Relaxed structures: Na2Cd3Te4

Hydrostatic pressure was applied to Na2Cd3Te4. The atoms and the lattice relaxed at each pressure.

Na2Cd3Te4 (P-43m), at 0.5 GPa, relaxed in PBEsol (VASP):
{"group": "P-43m", "cell": {"a": 6.672}, "sites": [["Cd", "3d", 0, 0, 0.5], ["Na", "1a", 0, 0, 0], ["Na", "1b", 0.5, 0.5, 0.5], ["Te", "4e", 0.2488, 0.2488, 0.2488]]}

Na2Cd3Te4 (P-43m), at 1 GPa, relaxed in PBEsol (VASP):
{"group": "P-43m", "cell": {"a": 6.638}, "sites": [["Cd", "3d", 0, 0, 0.5], ["Na", "1a", 0, 0, 0], ["Na", "1b", 0.5, 0.5, 0.5], ["Te", "4e", 0.2495, 0.2495, 0.2495]]}

Na2Cd3Te4 (P-43m), at 1.5 GPa, relaxed in PBEsol (VASP):
{"group": "P-43m", "cell": {"a": 6.606}, "sites": [["Cd", "3d", 0, 0, 0.5], ["Na", "1a", 0, 0, 0], ["Na", "1b", 0.5, 0.5, 0.5], ["Te", "4e", 0.25, 0.25, 0.25]]}
